Relaxed structures: P-3m1 SrMg2Bi2(0001) on P42/mnm SnO2(101)

4 cells of SrMg2Bi2(0001) on 3 of SnO2(101), with [11-20] along [010]; the film is strained by +3.5% and −0.9% in the plane and −0.7% along its normal. The learned potential PET-MAD placed the film on the substrate, for up to three pairs of terminations. DFT then relaxed up to 6 Å on each side of the interface, with the rest of the substrate held and the rest of the film rigid, and the same atoms of each slab alone.

The interface (24 Bi, 24 Mg, 84 O, 42 Sn and 12 Sr atoms), relaxed in r2SCAN+rVV10:
186
Lattice="4.7519 0 0 0 17.195 0 0 0 53.76" pbc="T T F"
O 0.876 0.989 6.515
O 1.494 3.852 6.514
O 0.876 6.72 6.515
O 1.494 9.583 6.514
O 0.876 12.452 6.515
O 1.494 15.315 6.514
Sn 2.195 2.227 7.387
Sn 0.182 5.092 7.388
Sn 2.195 7.959 7.387
Sn 0.182 10.824 7.388
Sn 2.195 13.69 7.387
Sn 0.182 16.555 7.388
O 3.286 0.513 8.086
O 3.84 3.379 8.088
O 3.286 6.245 8.086
O 3.84 9.11 8.088
O 3.286 11.977 8.086
O 3.84 14.842 8.088
O 1.455 2.027 9.269
O 0.92 4.892 9.27
O 1.455 7.759 9.269
O 0.92 10.623 9.27
O 1.455 13.49 9.269
O 0.92 16.355 9.27
Sn 2.407 0.357 9.994
Sn 4.72 3.222 9.995
Sn 2.407 6.088 9.994
Sn 4.72 8.953 9.995
Sn 2.407 11.82 9.994
Sn 4.72 14.685 9.995
O 3.825 1.568 10.816
O 3.3 4.433 10.814
O 3.825 7.3 10.816
O 3.3 10.165 10.814
O 3.825 13.031 10.816
O 3.3 15.896 10.814
O 1.452 0.232 11.843
O 0.923 3.098 11.843
O 1.452 5.964 11.843
O 0.923 8.829 11.843
O 1.452 11.695 11.843
O 0.923 14.561 11.843
Sn 0 1.436 12.655
Sn 2.376 4.302 12.655
Sn 0 7.168 12.655
Sn 2.376 10.034 12.655
Sn 0 12.899 12.655
Sn 2.376 15.765 12.655
O 3.3 2.64 13.467
O 3.828 5.506 13.467
O 3.3 8.372 13.467
O 3.828 11.238 13.467
O 3.3 14.104 13.467
O 3.828 16.97 13.467
O 0.923 1.306 14.5
O 1.452 4.172 14.5
O 0.923 7.037 14.5
O 1.452 9.903 14.5
O 0.923 12.769 14.5
O 1.452 15.635 14.5
Sn 2.376 2.51 15.312
Sn 0 5.376 15.312
Sn 2.376 8.242 15.312
Sn 0 11.107 15.312
Sn 2.376 13.973 15.312
Sn 0 16.839 15.312
O 3.3 0.848 16.124
O 3.828 3.714 16.124
O 3.3 6.58 16.124
O 3.828 9.446 16.124
O 3.3 12.312 16.124
O 3.828 15.178 16.124
O 1.452 2.38 17.157
O 0.923 5.246 17.157
O 1.452 8.111 17.157
O 0.923 10.977 17.157
O 1.452 13.843 17.157
O 0.923 16.709 17.157
Sn 2.376 0.718 17.969
Sn 0 3.584 17.969
Sn 2.376 6.45 17.969
Sn 0 9.316 17.969
Sn 2.376 12.181 17.969
Sn 0 15.047 17.969
O 3.828 1.922 18.781
O 3.3 4.788 18.781
O 3.828 7.654 18.781
O 3.3 10.52 18.781
O 3.828 13.386 18.781
O 3.3 16.251 18.781
O 1.45 0.604 19.817
O 0.923 3.456 19.828
O 1.448 6.312 19.803
O 0.921 9.207 19.816
O 1.477 12.039 19.835
O 0.92 14.908 19.824
Sn 0.005 1.818 20.632
Sn 2.371 4.651 20.621
Sn 4.743 7.549 20.6
Sn 0.021 13.207 20.609
Sn 2.358 16.132 20.581
Sn 2.393 10.375 20.664
O 3.843 5.837 21.343
O 3.336 14.476 21.328
O 3.839 0.128 21.378
O 3.311 2.996 21.495
O 3.29 8.727 21.483
O 3.794 11.643 21.531
O 0.941 7.354 22.39
O 0.969 1.613 22.507
O 1.469 4.506 22.523
O 1.394 10.248 22.496
O 0.937 13.149 22.514
O 1.563 16.021 22.522
Sn 2.515 14.267 23.13
Sn 4.718 5.71 23.159
Sn 4.698 17.121 23.18
Sn 2.328 8.546 23.349
Sn 2.431 2.814 23.374
Sn 4.737 11.439 23.398
O 3.321 6.873 24.004
O 3.983 15.459 24.014
O 3.675 9.888 24.139
O 3.458 1.202 24.152
O 3.738 4.223 24.168
O 3.436 12.871 24.227
Mg 2.592 5.478 25.183
Mg 4.442 14.137 25.417
Bi 1.025 7.729 25.99
Mg 3.452 9.918 26.048
Mg 3.654 1.424 26.072
Bi 1.338 3.103 26.525
Bi 1.039 11.741 26.52
Bi 3.457 16.03 27.254
Sr 3.596 4.563 28.705
Sr 1.143 0.373 28.85
Sr 3.434 13.19 28.759
Sr 1.105 9.09 28.909
Bi 3.496 1.824 30.798
Bi 1.12 6.123 30.798
Bi 3.496 10.422 30.798
Bi 1.12 14.72 30.798
Mg 1.121 3.283 31.744
Mg 3.497 7.582 31.744
Mg 1.121 11.88 31.744
Mg 3.497 16.179 31.744
Mg 3.5 1.803 33.74
Mg 1.124 6.101 33.74
Mg 3.5 10.4 33.74
Mg 1.124 14.699 33.74
Bi 1.123 3.262 34.687
Bi 3.499 7.561 34.687
Bi 1.123 11.859 34.687
Bi 3.499 16.158 34.687
Sr 1.121 0.392 36.688
Sr 3.497 4.691 36.688
Sr 1.121 8.99 36.688
Sr 3.497 13.289 36.688
Bi 3.496 1.824 38.684
Bi 1.12 6.123 38.684
Bi 3.496 10.422 38.684
Bi 1.12 14.72 38.684
Mg 1.121 3.283 39.63
Mg 3.497 7.582 39.63
Mg 1.121 11.88 39.63
Mg 3.497 16.179 39.63
Mg 3.5 1.803 41.627
Mg 1.124 6.101 41.627
Mg 3.5 10.4 41.627
Mg 1.124 14.699 41.627
Bi 1.123 3.262 42.574
Bi 3.499 7.561 42.574
Bi 1.123 11.859 42.574
Bi 3.499 16.158 42.574
Sr 1.124 0.404 44.591
Sr 3.5 4.703 44.591
Sr 1.124 9.001 44.591
Sr 3.5 13.3 44.591
Bi 3.496 1.823 46.701
Bi 1.12 6.122 46.701
Bi 3.496 10.421 46.701
Bi 1.12 14.72 46.701
Mg 1.119 3.291 47.229
Mg 3.495 7.589 47.229
Mg 1.119 11.888 47.229
Mg 3.495 16.187 47.229

The strained slab of P-3m1 SrMg2Bi2(0001) alone (24 Bi, 24 Mg and 12 Sr atoms), relaxed in r2SCAN+rVV10:
60
Lattice="4.7519 0 0 0 17.195 0 0 0 34.56" pbc="T T F"
Mg 3.569 1.875 6.701
Mg 1.193 6.174 6.701
Mg 3.569 10.473 6.701
Mg 1.193 14.772 6.701
Bi 1.193 3.34 7.262
Bi 3.569 7.639 7.261
Bi 1.193 11.937 7.262
Bi 3.569 16.236 7.261
Sr 1.193 0.455 9.399
Sr 3.57 4.755 9.399
Sr 1.193 9.053 9.399
Sr 3.57 13.351 9.399
Bi 3.569 1.906 11.393
Bi 1.193 6.204 11.393
Bi 3.569 10.503 11.393
Bi 1.193 14.802 11.393
Mg 1.194 3.365 12.338
Mg 3.57 7.663 12.338
Mg 1.194 11.962 12.338
Mg 3.57 16.261 12.338
Mg 3.573 1.885 14.335
Mg 1.197 6.183 14.335
Mg 3.573 10.482 14.335
Mg 1.197 14.781 14.335
Bi 1.195 3.344 15.282
Bi 3.571 7.642 15.282
Bi 1.195 11.941 15.282
Bi 3.571 16.24 15.282
Sr 1.194 0.474 17.282
Sr 3.57 4.773 17.282
Sr 1.194 9.071 17.282
Sr 3.57 13.37 17.282
Bi 3.569 1.906 19.279
Bi 1.193 6.204 19.279
Bi 3.569 10.503 19.279
Bi 1.193 14.802 19.279
Mg 1.194 3.365 20.225
Mg 3.57 7.663 20.225
Mg 1.194 11.962 20.225
Mg 3.57 16.261 20.225
Mg 3.573 1.885 22.222
Mg 1.197 6.183 22.222
Mg 3.573 10.482 22.222
Mg 1.197 14.781 22.222
Bi 1.195 3.344 23.168
Bi 3.571 7.642 23.168
Bi 1.195 11.941 23.168
Bi 3.571 16.24 23.168
Sr 1.197 0.486 25.186
Sr 3.573 4.784 25.186
Sr 1.197 9.083 25.186
Sr 3.573 13.382 25.186
Bi 3.569 1.905 27.296
Bi 1.193 6.204 27.296
Bi 3.569 10.503 27.296
Bi 1.193 14.801 27.296
Mg 1.191 3.372 27.823
Mg 3.567 7.671 27.823
Mg 1.191 11.97 27.823
Mg 3.567 16.269 27.823
